Relaxed structures from a DFT study of Fe on Al's site at the threading screw (c-type) dislocation in AlN (P63mc)

They can include metastable forms and reference structures, such as a clean host or a free molecule. Learned potentials proposed many of the starting structures, and made any amorphous part.

The defect in the dipole's cell (Al335FeN336, net moment 5 μB), relaxed in r2SCAN:
672
Lattice="17.0646 -18.8737 2.4891 20.2065 18.8737 -2.4891 0 0 9.9566" pbc="T T T"
N 26.644 11.684 -1.416
N 17.381 11.668 -1.334
N 15.852 14.318 -1.33
N 20.461 11.691 -1.206
N 23.554 11.694 -1.234
N 18.912 14.403 -1.1
Al 14.231 9.886 -1.027
N 22.007 14.403 -1.048
Al 26.671 9.882 -0.871
Al 15.802 7.221 -0.826
Al 17.354 9.88 -0.768
Al 15.8 12.534 -0.829
N 20.448 17.108 -0.792
Al 25.116 7.191 -0.745
Al 20.455 9.886 -0.654
Al 23.561 9.888 -0.689
Al 25.119 12.579 -0.674
Al 17.349 4.503 -0.557
Al 18.902 7.188 -0.648
Al 22.009 7.189 -0.621
Al 18.9 12.582 -0.625
Al 22.008 12.584 -0.573
Al 20.455 4.496 -0.466
Al 23.572 4.492 -0.52
Al 17.338 15.265 -0.516
Al 20.452 15.276 -0.388
Al 18.905 1.808 -0.231
Al 22.018 1.805 -0.223
N 34.373 1.811 -0.238
N 4.912 4.507 -0.107
N 31.205 1.857 0.02
Al 1.8 0.885 0.093
Al 4.896 0.884 0.091
Al 35.958 0.882 0.145
N 7.979 4.615 0.095
Al 14.12 -0.921 0.199
N 9.334 2.075 0.173
N 32.836 4.521 0.222
Al 26.562 -0.934 0.292
Al 7.939 0.929 0.251
Al 32.772 0.91 0.276
N 9.598 7.207 0.4
Al 15.77 -3.578 0.495
Al 25.078 -3.598 0.522
Al 6.453 3.597 0.481
N 11.155 9.891 0.54
N 11.068 -4.499 0.602
N 11.159 4.504 0.587
N 29.781 -4.511 0.657
Al 29.673 -1.508 0.723
Al 11.064 1.501 0.673
N 29.713 4.504 0.688
Al 12.667 -3.526 0.825
Al 7.979 6.35 0.806
N 12.71 7.204 0.757
Al 26.599 -6.349 0.888
Al 28.068 -3.778 0.94
Al 31.316 3.532 0.909
Al 9.447 3.773 0.881
N 28.189 7.193 0.884
N 14.26 9.9 0.875
N 12.874 1.962 1.038
N 26.634 9.878 1.028
N 7.978 -4.484 1.058
N 31.484 -1.971 1.102
N 26.619 4.49 1.125
N 14.282 4.554 1.095
N 15.818 7.21 1.075
N 17.364 9.898 1.131
N 15.811 12.599 1.066
Al 11.133 -6.282 1.181
N 9.562 -1.735 1.224
Al 11.118 6.304 1.165
N 25.083 7.189 1.152
N 20.452 9.895 1.246
N 23.542 9.896 1.211
N 25.092 12.597 1.229
Al 9.574 -8.987 1.322
Al 29.738 -6.304 1.263
N 4.901 -4.475 1.348
N 28.19 1.75 1.271
N 17.347 4.473 1.343
Al 29.782 6.284 1.286
N 18.903 7.182 1.252
N 21.995 7.184 1.281
Al 12.673 8.999 1.314
N 18.907 12.608 1.275
N 21.999 12.603 1.327
N 20.444 4.472 1.435
N 23.542 4.476 1.383
N 17.351 15.315 1.376
Al 9.565 -3.616 1.513
N 6.428 -1.774 1.529
Al 28.223 8.983 1.469
Al 14.222 11.691 1.468
N 20.449 15.304 1.511
Al 8.017 -6.299 1.554
Al 31.328 -3.696 1.607
N 34.394 -1.751 1.644
N 15.77 1.748 1.579
N 25.066 1.775 1.568
Al 28.207 3.624 1.579
Al 12.705 3.682 1.557
Al 14.237 6.344 1.573
Al 26.662 6.3 1.64
Al 15.787 9.007 1.618
N 3.348 -1.769 1.671
N 18.881 1.768 1.67
N 21.986 1.77 1.679
Al 25.105 8.984 1.719
Al 17.341 11.688 1.745
Al 26.653 11.652 1.667
Al 15.765 14.39 1.732
Al 17.335 6.296 1.811
Al 18.895 8.988 1.798
Al 22.001 8.989 1.834
Al 23.555 11.684 1.843
Al 6.468 -3.608 1.917
Al 15.773 3.606 1.913
Al 20.446 6.292 1.912
Al 23.554 6.293 1.862
Al 20.447 11.686 1.87
N 17.303 -0.93 1.991
N 20.424 -0.924 1.982
N 23.524 -0.931 2.017
N 1.793 0.925 1.993
N 4.898 0.931 1.997
N 35.943 0.93 2.039
Al 25.107 3.609 1.964
Al 18.883 14.384 1.976
Al 22 14.379 2.029
Al 3.357 -3.6 2.077
N 14.096 -0.976 2.119
N 7.944 0.943 2.115
Al 18.885 3.6 2.074
Al 21.996 3.6 2.089
Al 7.881 -0.884 2.225
N 26.558 -0.94 2.154
Al 10.67 -0.715 2.204
Al 29.329 0.75 2.233
Al 14.138 0.947 2.187
N 32.739 0.95 2.206
N 18.866 -14.375 2.334
N 18.872 -3.611 2.26
N 21.986 -3.613 2.278
Al 32.744 -0.977 2.254
Al 4.891 -0.91 2.338
Al 17.317 0.91 2.336
Al 26.524 0.887 2.265
Al 20.438 17.07 2.279
N 15.744 -14.372 2.43
N 20.43 -6.295 2.44
N 15.754 -3.617 2.39
N 25.096 -3.622 2.428
Al 1.796 -0.909 2.379
Al 35.949 -0.91 2.381
Al 20.431 0.909 2.369
Al 23.526 0.909 2.358
N 10.973 1.002 2.435
N 6.471 3.623 2.387
N 17.315 -11.686 2.517
N 20.425 -11.679 2.486
N 18.874 -8.989 2.521
N 17.32 -6.298 2.493
N 23.544 -6.303 2.536
N 29.556 -0.973 2.451
N 23.522 -11.647 2.604
N 15.767 -8.998 2.635
N 21.98 -8.978 2.553
N 14.203 -11.671 2.697
N 25.099 -8.996 2.733
N 14.209 -6.337 2.693
N 12.638 -3.679 2.731
Al 15.743 -1.767 2.729
Al 18.87 -1.781 2.665
Al 21.975 -1.783 2.683
Al 3.349 1.782 2.677
N 9.552 3.699 2.741
N 8.024 6.328 2.706
N 26.646 -6.325 2.788
N 28.175 -3.693 2.798
Al 25.053 -1.787 2.809
Al 6.433 1.787 2.775
Al 34.384 1.76 2.794
N 31.288 3.677 2.814
Al 17.316 -15.294 2.88
Al 20.419 -15.295 2.857
N 12.643 -8.988 2.889
Al 20.429 -4.478 2.914
Al 18.875 -12.597 3.035
N 11.077 -11.674 3
Al 17.329 -4.478 2.968
Al 23.53 -4.485 3
Al 9.491 1.853 3.046
Al 4.906 4.486 2.968
Al 14.21 -15.294 3.051
Al 15.774 -12.594 3.139
Al 21.969 -12.586 3.08
Al 17.334 -9.897 3.147
Al 20.427 -9.887 3.108
Al 18.882 -7.184 3.072
Al 21.975 -7.177 3.098
N 11.085 -6.3 3.082
Al 28.103 -1.843 3.084
N 11.159 6.28 3.066
Al 23.514 -9.87 3.223
N 9.534 -8.987 3.221
Al 15.792 -7.202 3.196
N 29.776 -6.28 3.164
Al 14.243 -4.536 3.177
Al 7.976 4.525 3.227
N 29.737 6.301 3.188
N 12.711 8.976 3.215
Al 14.231 -9.886 3.329
Al 25.069 -7.198 3.278
Al 26.601 -4.52 3.287
Al 12.727 -1.956 3.317
Al 32.891 4.535 3.26
Al 12.673 -12.579 3.385
N 9.423 -3.723 3.383
Al 31.375 1.952 3.399
N 28.192 8.991 3.37
N 14.266 11.681 3.365
Al 26.633 -9.876 3.473
Al 12.68 -7.199 3.48
N 7.957 -6.328 3.454
N 31.309 -3.556 3.497
N 12.672 3.526 3.455
N 28.073 3.722 3.452
N 14.251 6.275 3.467
N 26.609 6.331 3.542
Al 9.566 7.196 3.471
N 15.81 8.98 3.516
Al 11.123 -9.893 3.627
Al 28.185 -7.187 3.58
N 25.082 8.996 3.62
Al 11.126 9.894 3.62
N 17.369 11.683 3.64
N 26.636 11.672 3.568
N 15.838 14.393 3.615
Al 11.101 -4.511 3.668
Al 11.075 4.499 3.684
N 17.35 6.27 3.71
N 18.907 8.977 3.697
N 21.998 8.984 3.736
N 23.549 11.7 3.744
Al 9.568 -7.206 3.84
Al 29.701 -4.492 3.754
N 6.427 -3.575 3.827
N 10.963 -1.372 3.8
N 15.788 3.564 3.804
Al 29.748 4.509 3.754
N 20.446 6.273 3.812
N 23.536 6.279 3.764
Al 12.664 7.193 3.847
N 20.457 11.692 3.772
N 29.612 1.365 3.858
N 25.073 3.577 3.873
N 18.913 14.4 3.879
N 22.01 14.405 3.93
N 3.338 -3.571 3.977
N 18.888 3.573 3.972
N 21.984 3.572 3.989
Al 28.217 7.204 3.953
Al 14.227 9.889 3.953
N 7.902 -0.867 4.072
N 14.129 0.867 4.101
N 26.545 0.867 4.115
Al 14.2 4.489 4.149
Al 26.662 9.878 4.111
Al 15.791 12.579 4.125
Al 7.967 -4.593 4.174
Al 9.286 -2.053 4.206
N 4.878 -0.876 4.237
N 32.758 -0.852 4.197
N 17.312 0.877 4.229
Al 26.611 4.59 4.24
Al 15.778 7.193 4.151
Al 25.091 7.218 4.236
Al 17.341 9.884 4.205
N 20.47 17.107 4.18
Fe 30.979 -1.701 4.272
N 1.789 -0.878 4.278
N 35.945 -0.873 4.274
N 20.428 0.88 4.267
N 23.519 0.876 4.258
Al 12.466 1.768 4.259
Al 27.931 2.046 4.262
Al 18.887 7.188 4.327
Al 20.447 9.887 4.323
Al 23.552 9.897 4.29
Al 25.118 12.583 4.305
Al 4.9 -4.502 4.426
Al 17.316 4.494 4.418
Al 21.995 7.194 4.358
Al 18.898 12.58 4.353
Al 22.006 12.586 4.405
Al 20.435 4.496 4.511
Al 23.541 4.502 4.461
Al 17.35 15.269 4.461
N 15.809 -1.823 4.624
N 18.898 -1.81 4.564
N 22.012 -1.81 4.584
N 3.377 1.809 4.577
Al 15.711 1.803 4.599
Al 20.459 15.276 4.587
Al 6.43 -1.808 4.666
N 25.15 -1.811 4.711
Al 34.355 -1.801 4.665
N 6.515 1.809 4.677
Al 18.865 1.807 4.739
Al 25.068 1.807 4.701
N 34.442 1.827 4.691
N 17.31 -15.262 4.779
N 20.424 -15.262 4.758
N 20.446 -4.497 4.815
Al 3.343 -1.807 4.755
Al 21.979 1.807 4.762
N 14.19 -15.262 4.946
N 18.876 -12.578 4.935
N 17.335 -4.505 4.867
N 23.57 -4.501 4.903
N 28.334 -1.852 4.946
N 9.696 1.857 4.903
N 4.937 4.498 4.871
N 15.76 -12.576 5.039
N 21.986 -12.57 4.982
N 17.33 -9.896 5.046
N 20.437 -9.883 5.009
N 18.886 -7.194 4.972
N 21.998 -7.186 4.999
N 23.544 -9.874 5.122
N 15.79 -7.225 5.094
N 14.269 -4.613 5.073
N 12.914 -2.072 5.149
Al 17.352 -0.882 5.064
Al 20.449 -0.884 5.06
Al 23.564 -0.882 5.102
Al 1.817 0.885 5.071
Al 4.932 0.881 5.08
Al 35.991 0.885 5.112
N 8.056 4.515 5.117
Al 17.306 -17.092 5.184
N 14.211 -9.876 5.227
N 25.113 -7.201 5.175
N 26.692 -4.514 5.178
Al 14.309 -0.926 5.226
Al 26.758 -0.92 5.221
Al 8.126 0.923 5.18
N 31.548 2.077 5.234
N 32.909 4.618 5.157
N 12.652 -12.537 5.276
Al 18.893 -3.577 5.339
Al 32.948 0.939 5.32
Al 18.872 -14.395 5.412
N 26.67 -9.886 5.371
N 12.65 -7.203 5.382
Al 21.998 -3.579 5.356
N 9.611 7.194 5.369
Al 15.768 -14.397 5.507
N 11.092 -9.886 5.527
N 28.24 -7.196 5.479
Al 20.437 -6.276 5.518
Al 15.795 -3.594 5.456
Al 25.106 -3.58 5.518
Al 6.477 3.58 5.475
N 11.158 9.882 5.519
Al 17.332 -11.697 5.594
Al 20.426 -11.687 5.563
Al 18.885 -8.985 5.598
Al 21.978 -8.975 5.634
Al 17.343 -6.285 5.567
Al 23.54 -6.278 5.617
N 11.09 -4.5 5.567
N 11.179 4.5 5.578
Al 23.514 -11.669 5.692
Al 15.798 -9.001 5.714
N 9.539 -7.198 5.74
N 29.821 -4.487 5.65
Al 11.185 -1.497 5.651
Al 29.821 1.5 5.723
N 29.731 4.506 5.656
N 12.706 7.19 5.743
Al 14.236 -11.673 5.77
Al 25.082 -8.985 5.812
Al 14.27 -6.346 5.786
Al 9.58 3.529 5.803
Al 8.018 6.294 5.777
Al 26.644 -6.291 5.859
Al 12.801 -3.769 5.86
Al 28.213 -3.522 5.862
Al 31.443 3.773 5.947
N 28.187 7.209 5.855
N 14.262 9.881 5.852
Al 12.68 -8.993 5.967
N 9.375 -1.958 6.019
N 14.27 4.485 6.031
N 15.812 7.187 6.047
N 26.644 9.902 6.01
N 15.847 12.541 6.025
Al 11.125 -11.679 6.085
Al 11.131 -6.3 6.146
N 7.966 -4.549 6.078
N 28.011 1.959 6.076
N 26.609 4.554 6.145
N 25.079 7.212 6.136
N 17.371 9.873 6.104
N 12.686 1.738 6.198
Al 11.115 6.284 6.155
N 18.905 7.176 6.228
N 20.456 9.891 6.225
N 23.545 9.905 6.19
N 25.104 12.609 6.204
Al 9.575 -8.99 6.298
Al 29.743 -6.273 6.252
N 4.901 -4.469 6.326
N 17.347 4.475 6.321
Al 29.778 6.304 6.254
N 21.997 7.184 6.259
Al 12.675 8.986 6.292
N 18.918 12.596 6.255
N 22.008 12.604 6.305
N 31.391 -1.698 6.354
N 20.449 4.471 6.413
N 23.544 4.473 6.361
Al 28.229 8.998 6.448
Al 14.239 11.669 6.434
N 17.383 15.3 6.369
Al 9.544 -3.677 6.539
N 15.819 1.775 6.503
Al 12.682 3.619 6.487
Al 14.231 6.299 6.527
N 20.471 15.303 6.487
Al 8.011 -6.339 6.556
Al 31.327 -3.588 6.555
N 34.462 -1.768 6.566
N 6.478 -1.745 6.562
N 25.113 1.747 6.598
N 18.899 1.77 6.641
Al 28.185 3.679 6.608
Al 26.658 6.342 6.641
Al 15.789 8.987 6.59
Al 26.677 11.687 6.645
N 3.367 -1.765 6.656
N 22.004 1.767 6.663
Al 25.11 9.004 6.702
Al 17.363 11.653 6.722
Al 15.847 14.28 6.725
Al 17.338 6.294 6.789
Al 23.558 6.294 6.84
Al 18.902 8.978 6.776
Al 22.007 8.989 6.813
Al 20.459 11.682 6.85
Al 23.566 11.692 6.821
Al 6.475 -3.603 6.897
Al 15.78 3.61 6.891
Al 25.115 3.604 6.943
Al 20.45 6.289 6.89
N 17.349 -0.929 6.969
N 20.454 -0.924 6.96
N 23.574 -0.932 6.997
N 1.821 0.926 6.972
N 4.943 0.932 6.976
N 35.988 0.934 7.017
Al 18.891 3.601 7.049
Al 18.914 14.372 6.956
Al 22.019 14.38 7.007
N 17.326 -17.061 7.083
Al 3.363 -3.597 7.059
N 26.78 -0.98 7.141
N 14.304 -0.94 7.09
N 8.151 0.978 7.1
Al 22.003 3.598 7.071
N 18.889 -3.611 7.24
Al 8.111 -0.944 7.169
Al 11.576 0.72 7.179
Al 14.366 0.887 7.199
Al 26.74 0.94 7.213
N 32.944 0.95 7.179
N 18.88 -14.375 7.312
N 22.003 -3.614 7.255
Al 4.931 -0.907 7.32
Al 33.005 -0.885 7.278
Al 30.243 -0.677 7.28
Al 17.356 0.912 7.31
Al 20.451 0.909 7.347
Al 23.564 0.908 7.343
Al 20.476 17.067 7.264
N 15.768 -14.363 7.407
N 20.439 -6.297 7.418
N 15.777 -3.62 7.362
N 25.121 -3.621 7.413
N 11.276 -0.996 7.411
Al 1.818 -0.908 7.358
Al 35.996 -0.907 7.357
N 6.493 3.618 7.371
N 17.326 -11.682 7.495
N 20.437 -11.683 7.465
N 18.881 -8.99 7.499
N 21.991 -8.987 7.533
N 17.33 -6.3 7.469
N 23.553 -6.302 7.517
N 29.904 1.035 7.507
N 23.546 -11.677 7.588
N 15.777 -8.988 7.614
Al 18.898 -1.781 7.647
N 14.225 -11.64 7.669
N 25.105 -9.003 7.709
N 14.226 -6.323 7.686
N 26.662 -6.34 7.749
N 12.696 -3.694 7.719
Al 15.815 -1.784 7.75
Al 22.005 -1.783 7.658
Al 25.132 -1.771 7.745
Al 3.377 1.783 7.652
Al 6.504 1.769 7.711
N 9.609 3.681 7.708
N 8.037 6.336 7.669
Al 20.435 -15.296 7.835
N 28.237 -3.683 7.765
Al 34.46 1.792 7.818
N 31.343 3.707 7.808
Al 17.331 -15.293 7.858
N 12.648 -8.978 7.867
Al 17.343 -4.483 7.943
Al 20.441 -4.479 7.892
Al 4.917 4.478 7.95
Al 14.234 -15.274 8.013
Al 18.884 -12.596 8.013
N 11.089 -11.661 7.988
Al 18.889 -7.185 8.05
N 11.09 -6.274 8.048
Al 23.544 -4.48 7.982
Al 12.757 -1.849 8.022
Al 15.785 -12.585 8.114
Al 21.981 -12.596 8.062
Al 17.34 -9.894 8.126
Al 20.433 -9.89 8.087
Al 21.984 -7.182 8.076
Al 31.402 1.866 8.116
N 11.163 6.3 8.057
Al 23.526 -9.889 8.199
N 9.539 -8.967 8.199
Al 15.803 -7.196 8.182
Al 25.079 -7.204 8.247
N 29.784 -6.304 8.152
Al 14.273 -4.52 8.205
Al 26.631 -4.536 8.216
Al 8.004 4.537 8.156
N 29.74 6.285 8.154
N 12.713 8.984 8.192
Al 14.242 -9.867 8.309
Al 28.151 -1.957 8.342
Al 9.52 1.958 8.296
Al 32.921 4.529 8.288
N 28.196 8.982 8.348
N 14.269 11.672 8.337
Al 12.711 -12.524 8.371
Al 26.636 -9.89 8.448
N 31.448 -3.727 8.431
N 9.576 -3.521 8.437
N 12.824 3.724 8.357
N 14.292 6.329 8.428
Al 12.684 -7.187 8.453
N 7.998 -6.269 8.451
N 28.22 3.533 8.505
N 26.649 6.279 8.536
Al 9.567 7.197 8.454
N 15.822 8.994 8.492
Al 11.126 -9.877 8.608
Al 28.189 -7.197 8.561
Al 11.146 4.512 8.644
N 25.096 8.983 8.6
Al 11.122 9.883 8.598
Al 11.174 -4.494 8.665
Al 29.774 -4.513 8.714
N 17.364 6.278 8.692
N 23.551 6.27 8.739
N 18.917 8.973 8.677
N 22.005 8.981 8.714
Al 9.585 -7.186 8.83
N 6.46 -3.56 8.788
N 29.904 -1.365 8.846
N 11.284 1.375 8.777
N 15.821 3.577 8.801
N 25.105 3.563 8.834
Al 29.816 4.501 8.751
N 20.458 6.271 8.79
Al 12.68 7.205 8.813
N 18.91 3.573 8.949
Al 28.232 7.191 8.943
N 3.36 -3.57 8.957
N 14.345 0.869 9.047
N 22.006 3.571 8.969
Al 8.048 -4.485 9.132
N 8.119 -0.864 9.084
N 32.977 -0.865 9.13
N 26.752 0.862 9.127
Al 14.281 4.594 9.148
Al 31.587 -2.052 9.242
Al 9.783 -1.764 9.243
N 4.936 -0.874 9.213
N 17.369 0.878 9.209
N 20.459 0.88 9.246
N 23.574 0.875 9.236
Al 12.961 2.056 9.182
Al 26.688 4.49 9.199
N 1.819 -0.878 9.257
N 36 -0.876 9.257
Al 28.411 1.768 9.284
Al 4.932 -4.49 9.402
N 18.868 -1.808 9.547
Al 6.537 -1.8 9.582
N 21.981 -1.813 9.556
N 25.065 -1.828 9.639
N 3.35 1.812 9.551
N 6.439 1.826 9.607
Al 15.818 1.81 9.639
Al 25.171 1.8 9.621
N 20.437 -15.261 9.734
Al 3.383 -1.805 9.726
N 15.731 -1.807 9.651
Al 34.451 -1.809 9.702
N 17.324 -15.259 9.759
N 17.309 -4.497 9.846
N 20.429 -4.497 9.793
N 14.215 -15.248 9.919
N 18.878 -12.575 9.914
N 23.541 -4.51 9.881
N 12.549 -1.855 9.88
N 15.766 -12.566 10.015
N 21.989 -12.577 9.961
N 17.323 -9.885 10.026
N 20.432 -9.884 9.988
N 18.874 -7.189 9.951
N 21.985 -7.191 9.976
Al 20.428 -0.884 10.038
N 23.536 -9.883 10.096
N 15.765 -7.195 10.079
N 25.085 -7.233 10.147
N 26.604 -4.623 10.112
N 14.19 -4.513 10.096
Al 17.314 -0.879 10.053
Al 23.523 -0.885 10.068
Al 17.335 -17.089 10.165
N 14.209 -9.869 10.208
N 27.948 -2.089 10.173
N 12.666 -12.542 10.27
N 26.665 -9.89 10.35
Al 18.876 -3.576 10.317
Al 21.98 -3.58 10.334
Al 18.882 -14.393 10.39
N 12.636 -7.193 10.351
Al 15.783 -14.385 10.484
Al 20.428 -11.688 10.541
N 11.091 -9.883 10.505
N 28.221 -7.211 10.464
Al 20.428 -6.276 10.496
Al 17.334 -11.689 10.573
Al 18.881 -8.982 10.577
Al 21.974 -8.978 10.609
Al 17.331 -6.276 10.55
Al 23.527 -6.287 10.59
Al 23.517 -11.675 10.661
Al 15.788 -8.983 10.694
N 9.541 -7.191 10.727
Al 14.243 -11.667 10.757
Al 25.07 -9.003 10.789
Al 14.229 -6.292 10.758
Al 12.677 -8.982 10.945
Al 11.127 -11.679 11.058
N 17.301 -17.063 12.066
